Relaxed surfaces of BFS (P3c1)

Miller indices refer to the conventional cell with roughly a = 11.1 Å, c = 10.4 Å. A slab's termination, or an adsorbate's site, needn't be the most stable one. Unless it was free, the lattice is the bulk crystal's, which may come from another functional.

A (0001) slab (26 B, 26 F and 26 S atoms), relaxed in r2SCAN+rVV10 with the first 39 atoms held:
78
Lattice="11.0709 0 0 -5.5355 9.5877 0 0 0 20.9954" pbc="T T F"
B 3.403 0.985 8.141
B 8.517 2.454 8.141
B 5.535 3.196 8.148
B -0.417 4.676 8.145
B 4.687 6.148 8.141
B 1.695 6.889 8.145
B -1.278 7.611 8.145
B 6.392 0.252 8.155
B 0.42 1.724 8.151
B 2.558 3.926 8.155
B 7.656 5.41 8.155
B -4.252 8.362 8.151
B 3.833 9.089 8.151
S 1.702 0.498 8.987
S 9.788 1.225 8.987
S 6.814 1.974 8.993
S 3.838 2.7 8.993
S 0.851 3.441 8.994
S -2.124 4.179 8.968
S 5.955 4.914 8.993
S 2.978 5.659 8.968
S 0 6.392 8.997
S -2.981 7.13 8.994
S 5.116 7.865 8.987
S 2.13 8.604 8.994
S -0.854 9.337 8.968
F 4.666 0.264 12.013
F 7.677 0.989 11.998
F -0.409 1.732 12.008
F 2.554 2.445 11.998
F 5.535 3.196 12.004
F 8.509 3.909 12.013
F 0.4 4.684 12.002
F 3.431 5.414 12.013
F 6.376 6.154 11.998
F -1.679 6.9 12.002
F 1.279 7.592 12.002
F 4.24 8.368 12.008
F -3.831 9.076 12.008
F 6.405 0.257 6.825
F 3.397 0.994 6.813
F 0.416 1.727 6.822
F 8.511 2.445 6.813
F 5.535 3.196 6.819
F 2.556 3.912 6.825
F -0.401 4.681 6.816
F 7.646 5.418 6.825
F 4.698 6.148 6.813
F 1.682 6.9 6.816
F -1.281 7.594 6.816
F -4.248 8.363 6.822
F 3.831 9.085 6.822
B 4.679 0.252 13.341
B 7.668 0.985 13.327
B -0.42 1.724 13.337
B 2.554 2.455 13.327
B 5.535 3.196 13.334
B 8.513 3.926 13.341
B 0.418 4.675 13.331
B 3.414 5.409 13.341
B 6.384 6.149 13.327
B -1.695 6.888 13.331
B 1.277 7.612 13.331
B 4.252 8.362 13.337
B -3.833 9.089 13.337
S 9.369 0.496 14.181
S 1.281 1.226 14.181
S 4.256 1.972 14.186
S 7.235 2.699 14.186
S -0.851 3.443 14.186
S 2.126 4.178 14.167
S 5.116 4.916 14.186
S -2.98 5.657 14.167
S 0 6.392 14.189
S 2.98 7.129 14.186
S 5.957 7.865 14.181
S -2.129 8.603 14.186
S 0.854 9.34 14.167

A (11-20) slab (52 B, 52 F and 52 S atoms), relaxed in r2SCAN+rVV10 with the first 54 atoms held:
156
Lattice="10.3966 0 0 0 19.1754 0 0 0 24.6709" pbc="T T F"
B 7.794 2.699 10.641
S 8.636 9.09 10.633
F 1.261 10.099 10.631
B 2.602 10.086 10.633
S 3.444 16.476 10.638
F 6.453 2.688 10.657
F 6.459 10.808 11.04
F 1.255 1.996 11.056
B 2.596 1.976 11.058
S 3.438 8.363 11.053
B 7.801 10.813 11.052
S 8.642 17.202 11.057
S 3.419 0.25 11.481
S 8.643 6.147 11.484
F 1.251 13.022 11.495
B 2.592 13.027 11.487
F 6.464 18.911 11.466
B 7.804 18.923 11.479
F 1.255 4.903 11.936
B 2.596 4.912 11.918
F 6.459 7.856 11.926
B 7.801 7.864 11.916
S 3.438 11.311 11.916
S 8.642 14.261 11.916
S 3.448 3.196 12.335
S 8.646 3.196 12.335
F 1.257 15.98 12.335
B 2.599 15.98 12.335
F 6.455 15.98 12.335
B 7.797 15.98 12.335
F 6.453 4.903 12.735
F 1.261 7.856 12.745
B 7.794 4.912 12.753
B 2.602 7.864 12.755
S 8.636 11.311 12.755
S 3.444 14.261 12.755
S 8.617 0.25 13.189
S 3.445 6.147 13.187
F 6.449 13.022 13.176
B 7.791 13.027 13.184
F 1.265 18.911 13.204
B 2.606 18.923 13.192
F 6.453 1.996 13.615
B 7.794 1.976 13.613
S 8.636 8.363 13.618
F 1.261 10.808 13.63
B 2.602 10.813 13.618
S 3.444 17.202 13.614
F 1.255 2.688 14.014
B 2.596 2.699 14.03
S 3.438 9.09 14.038
F 6.459 10.099 14.04
B 7.801 10.086 14.038
S 8.642 16.476 14.033
F 2.694 6.929 5.538
F 2.599 17.994 6.023
F 8.08 15.344 6.305
F 2.375 9.679 6.488
S 7.998 12.696 6.645
F 8.202 4.282 6.728
B 2.835 6.417 6.736
F 2.282 1.487 6.973
S 2.687 4.677 7.018
S 8.028 1.651 7.09
B 8.09 14.372 7.2
B 2.753 17.487 7.221
F 2.203 12.549 7.362
S 2.575 15.75 7.507
B 8.17 3.327 7.64
B 2.91 9.334 7.611
S 8.28 9.812 7.557
S 3.487 7.637 8.029
S 8.348 17.957 7.985
B 2.855 1.221 8.107
B 7.567 11.468 8.089
S 8.383 6.896 8.382
F 6.226 11.529 8.378
B 7.611 0.443 8.546
B 2.789 12.317 8.493
S 3.451 18.68 8.499
F 6.269 0.454 8.82
B 2.4 4.302 8.888
B 7.65 8.589 8.856
S 3.458 10.598 8.875
S 8.502 14.984 8.926
F 6.306 8.617 9.133
F 1.104 4.15 9.171
S 3.384 2.529 9.278
B 7.694 16.8 9.286
S 8.555 3.949 9.362
B 2.379 15.396 9.382
F 6.36 16.699 9.485
B 7.719 5.767 9.688
F 1.264 7.204 9.706
S 3.332 13.585 9.682
F 1.099 15.267 9.744
S 8.593 12.04 9.754
F 6.389 5.653 9.889
B 2.581 7.141 9.86
S 3.382 5.415 10.146
S 8.615 0.989 10.194
B 7.762 13.712 10.212
F 1.271 18.195 10.175
F 6.418 13.727 10.305
B 2.601 18.184 10.289
F 1.22 13.727 14.366
B 7.799 18.184 14.382
S 3.417 0.989 14.476
S 8.58 5.415 14.525
B 2.564 13.712 14.459
F 6.47 18.195 14.496
F 1.191 5.653 14.782
B 7.779 7.141 14.811
S 3.395 12.04 14.917
F 6.298 15.267 14.926
B 2.521 5.767 14.983
F 6.462 7.204 14.965
S 8.53 13.585 14.988
F 1.162 16.699 15.186
S 3.357 3.949 15.309
B 7.577 15.396 15.289
S 8.583 2.529 15.393
B 2.496 16.8 15.384
F 6.303 4.15 15.5
F 1.107 8.617 15.538
S 3.303 14.984 15.745
B 7.598 4.302 15.783
B 2.451 8.589 15.815
S 8.656 10.598 15.796
F 1.071 0.454 15.851
B 2.413 0.443 16.125
B 7.987 12.317 16.178
S 8.649 18.68 16.172
S 3.185 6.896 16.289
F 1.028 11.529 16.293
B 8.054 1.221 16.564
S 8.686 7.637 16.642
B 2.369 11.468 16.582
S 3.15 17.957 16.686
B 2.972 3.327 17.03
B 8.108 9.334 17.06
S 3.081 9.812 17.114
S 7.773 15.75 17.164
F 7.401 12.549 17.309
B 7.951 17.487 17.45
B 2.892 14.372 17.471
S 2.83 1.651 17.581
F 7.481 1.487 17.698
S 7.885 4.677 17.653
F 3.004 4.282 17.943
B 8.033 6.417 17.935
S 2.799 12.696 18.026
F 7.573 9.679 18.183
F 2.881 15.344 18.366
F 7.797 17.994 18.648
F 7.892 6.929 19.133

A (01-11) slab (52 B, 52 F and 52 S atoms), relaxed in r2SCAN+rVV10 with the first 69 atoms held:
156
Lattice="11.0709 0 0 -5.5355 14.1426 0 0 0 28.5634" pbc="T T F"
B 8.517 4.063 11.241
F -1.295 9.397 11.161
F 2.562 2.102 11.41
S 6.814 5.015 11.464
B -4.258 10.891 11.51
F 1.704 8.917 11.682
S -2.554 11.841 11.732
B 5.535 3.565 11.79
F -0.4 1.568 11.973
S 3.838 4.523 11.998
B -1.283 10.387 12.066
B 2.558 3.076 12.331
F 4.666 8.394 12.255
S 0.42 11.338 12.267
F 7.64 1.081 12.517
S 0.851 4.021 12.544
B 1.703 9.894 12.601
F 7.677 7.892 12.778
S 3.406 10.842 12.815
B -0.417 2.56 12.876
F 4.695 0.569 13.051
S 8.947 3.501 13.069
B 4.679 9.388 13.155
F -0.409 7.396 13.331
S 6.389 10.326 13.337
B 7.656 2.07 13.422
F 1.679 0.066 13.601
S 5.955 3.021 13.626
B -3.403 8.881 13.685
F 2.554 6.905 13.848
S -1.702 9.832 13.9
B 4.687 1.559 13.956
F 4.256 13.74 14.11
S 2.978 2.498 14.156
B -0.42 8.387 14.234
F 5.535 6.4 14.404
S 1.283 9.339 14.434
B 1.695 1.06 14.503
S 0 2.023 14.715
F 1.295 13.219 14.685
B 2.554 7.885 14.765
F 8.509 5.923 14.934
B 9.793 0.57 15.034
S 4.257 8.836 14.988
F -1.704 12.738 15.206
S 8.09 1.52 15.256
B 5.535 7.387 15.314
F 0.4 5.39 15.497
S 7.233 8.344 15.522
B 6.818 0.066 15.59
S 5.116 1.017 15.791
F -4.666 12.215 15.779
B -2.558 6.897 15.856
F 3.431 4.903 16.041
S -0.851 7.842 16.068
B -1.703 13.715 16.125
S 2.13 0.521 16.339
F 3.394 11.713 16.303
B 0.417 6.381 16.4
F 6.376 4.391 16.575
S 2.124 7.323 16.593
B -4.679 13.209 16.679
S 10.217 0.005 16.861
B 3.414 5.891 16.946
F 0.409 11.217 16.855
F 9.392 3.888 17.126
S 5.116 6.843 17.15
B 3.403 12.702 17.209
S 1.702 13.654 17.424
F 1.684 0.868 7.147
S 4.34 0.588 7.214
F 5.146 7.642 7.392
F 0.215 12.372 7.405
S 2.487 7.381 7.467
F 1.071 5.031 7.681
B 2.691 0.338 7.809
F 3.075 12.201 7.811
B 0.077 13.538 8.05
F -1.791 4.861 8.119
B 4.135 7.129 8.061
B 1.207 6.205 8.313
S 7.196 0.438 8.359
F 5.962 11.778 8.409
B 3.069 13.327 8.511
S -0.375 7.252 8.604
F 6.409 4.44 8.732
B -1.773 5.989 8.819
S 10.217 0.092 8.899
F -2.146 11.257 9.016
S 7.679 6.909 9.185
B 5.91 12.844 9.207
F 3.431 3.926 9.286
B 6.457 5.521 9.512
S -3.376 13.736 9.454
F 0.89 10.78 9.57
S 4.659 6.408 9.721
B -2.106 12.303 9.842
F 0.381 3.458 9.854
S -0.419 13.243 9.993
B 3.389 4.977 10.108
F 3.853 10.344 10.086
S 1.704 5.915 10.261
F 8.498 3.043 10.378
B 0.875 11.84 10.376
F 6.833 9.877 10.639
S 2.558 12.804 10.603
B 0.402 4.524 10.654
F 5.525 2.551 10.921
S -1.272 5.495 10.887
B 3.849 11.386 10.918
S 5.546 12.32 11.147
F -2.546 10.713 17.369
B 6.379 5.382 17.466
F 1.25 3.372 17.696
S 8.088 6.308 17.703
B 0.428 12.209 17.747
B -1.713 4.881 18.01
F 5.548 10.169 17.958
S -1.279 13.142 17.979
F 4.218 2.885 18.152
F 7.276 2.501 18.324
S -0.016 5.814 18.276
B -2.538 11.698 18.267
F 2.562 9.734 18.404
B 1.253 4.393 18.543
S -4.245 12.612 18.535
F -0.412 9.26 18.74
S 2.963 5.303 18.802
B 5.558 11.187 18.812
B 4.263 3.869 19.056
S 3.854 12.119 19.065
S 5.966 4.747 19.318
B 2.541 10.699 19.329
B 7.166 3.203 19.458
S 0.845 11.594 19.603
B -0.349 10.051 19.82
S 8.912 4.17 19.863
F 10.027 1.602 19.965
B -0.837 2.898 20.056
S -2.11 11.009 20.127
F 2.026 1.085 20.278
F -3.184 8.431 20.298
B -3.416 9.725 20.346
S 0.808 3.616 20.485
F 4.786 7.879 20.511
B 2.145 2.365 20.607
S 5.995 10.417 20.74
S 3.77 3.206 20.872
B 4.672 9.152 20.878
S 6.816 2.053 20.973
S 3.062 10.021 21.124
B 5.074 1.924 21.294
S -0.021 9.036 21.431
B 1.727 8.832 21.68
F 4.621 0.932 22.037
F 2.167 7.869 22.467

A (10-11) slab (52 B, 52 F and 52 S atoms), relaxed in r2SCAN+rVV10 with the first 112 atoms held:
156
Lattice="11.0709 0 0 5.5355 14.1426 0 0 0 32.5233" pbc="T T F"
F 7.214 6.743 11.124
B 11.071 1.399 11.234
S 7.665 9.508 11.355
F 10.662 13.565 11.403
B 4.258 8.211 11.51
F 10.231 6.234 11.67
B 8.09 0.891 11.775
S 10.651 9.002 11.894
F 7.677 13.055 11.942
B 7.23 7.721 12.041
S 1.698 1.683 12.171
F 13.175 5.744 12.223
B 5.116 0.403 12.318
S 13.625 8.509 12.439
F 15.737 12.574 12.485
B 10.223 7.217 12.583
S 9.792 1.191 12.705
F 5.136 5.241 12.752
B 7.668 14.038 12.855
S 5.535 8.011 12.984
B 13.192 6.726 13.135
F 12.775 12.045 13.052
S 6.818 0.679 13.251
F 8.098 4.723 13.33
B 15.75 13.551 13.403
S 8.513 7.492 13.503
F 9.776 11.564 13.573
B 5.118 6.221 13.668
S 3.833 0.186 13.786
F 11.071 4.234 13.848
B 12.774 13.04 13.952
S 11.49 7.006 14.067
F 6.815 11.033 14.139
B 8.093 5.72 14.226
S 6.389 13.808 14.323
F 2.981 3.72 14.396
B 9.788 12.546 14.487
S 3.412 6.49 14.591
F 14.928 10.564 14.648
B 11.071 5.22 14.758
F 5.945 3.244 14.927
S 14.477 13.33 14.88
B 6.813 12.033 15.034
S 6.387 6.008 15.151
F 11.911 10.056 15.194
B 2.981 4.713 15.299
S 11.491 12.823 15.419
F 8.93 2.734 15.466
B 14.912 11.543 15.565
S 9.373 5.505 15.695
F 8.967 9.565 15.747
B 5.955 4.225 15.842
F 11.94 2.252 16.009
S 8.516 12.33 15.963
B 11.919 11.038 16.107
S 12.35 5.013 16.229
F 5.935 9.062 16.277
B 8.938 3.717 16.379
S 5.535 11.832 16.508
F 3.831 1.723 16.576
B 8.95 10.548 16.659
S 4.253 4.501 16.775
B 11.928 3.23 16.927
F 14.044 8.545 16.854
S 13.628 11.314 17.027
F 6.83 1.243 17.097
B 5.953 10.043 17.192
S 7.238 4.008 17.31
F 11.071 8.055 17.372
B 3.833 2.718 17.476
S 10.652 10.828 17.591
F 9.792 0.712 17.663
S 10.217 3.487 17.847
B 14.049 9.542 17.75
F 8.089 7.541 17.92
B 6.818 2.225 18.011
S 7.659 10.311 18.115
F 1.679 0.243 18.172
B 11.071 9.042 18.282
S 2.13 3.009 18.404
F 5.126 7.065 18.452
B 9.793 1.712 18.558
S 4.684 9.83 18.675
F 10.231 13.877 18.718
B 8.09 8.534 18.823
S 5.116 2.502 18.943
F 13.212 6.555 18.99
B 1.695 1.222 19.09
S 12.769 9.326 19.219
F 13.175 13.387 19.271
B 5.116 8.046 19.366
S 8.09 2.009 19.487
F 10.202 6.074 19.533
B 4.687 0.717 19.631
S 9.792 8.834 19.753
F 5.136 12.884 19.801
B 13.204 7.538 19.903
S 11.071 1.511 20.032
F 7.24 5.545 20.1
B 7.656 0.226 20.183
S 6.818 8.322 20.299
F 8.098 12.366 20.378
B 10.214 7.051 20.451
S 2.978 0.993 20.551
F 4.24 5.064 20.621
B 16.189 13.864 20.716
S 3.833 7.829 20.834
B 7.238 6.54 21
S 5.955 0.506 21.115
F 12.35 4.534 21.187
B 8.093 13.363 21.274
S 11.925 7.308 21.371
F 6.004 12.719 6.944
F 8.713 11.309 7.107
F 11.686 10.818 7.627
B 5.551 11.95 7.911
S 14.884 11.627 8.063
B 8.505 11.272 8.401
F 14.465 8.952 8.48
F 6.44 8.761 8.936
B 11.484 10.737 8.916
B 14.561 10.083 9.183
S 6.85 11.514 9.196
F 9.383 8.306 9.479
S 9.828 11.097 9.672
B 6.384 9.676 9.904
F 10.701 1.549 10.008
F 12.337 7.729 10.053
S 12.815 10.495 10.159
F 7.854 0.982 10.518
B 9.362 9.178 10.48
F 4.256 7.233 10.603
S 4.675 9.996 10.741
B 12.352 8.678 10.987
F 9.431 4.081 21.629
B 4.25 6.015 21.571
S 14.516 14.056 21.638
S 8.952 6.822 21.924
B 12.372 5.502 22.114
F 6.389 3.549 22.163
S 6.587 13.505 22.301
S 5.972 6.3 22.472
F 3.502 3.095 22.624
B 9.434 5.004 22.601
F 11.719 2.613 22.883
S 2.988 5.81 23.02
B 6.33 4.424 23.177
S 11.097 5.247 23.562
B 3.466 3.914 23.696
B 11.613 3.33 24.023
S 8.135 4.702 24.031
S 5.133 4.147 24.605
B 8.66 3.075 24.833
S 2.159 3.529 25.033
S 10.306 2.554 25.218
F 7.64 2.393 25.313
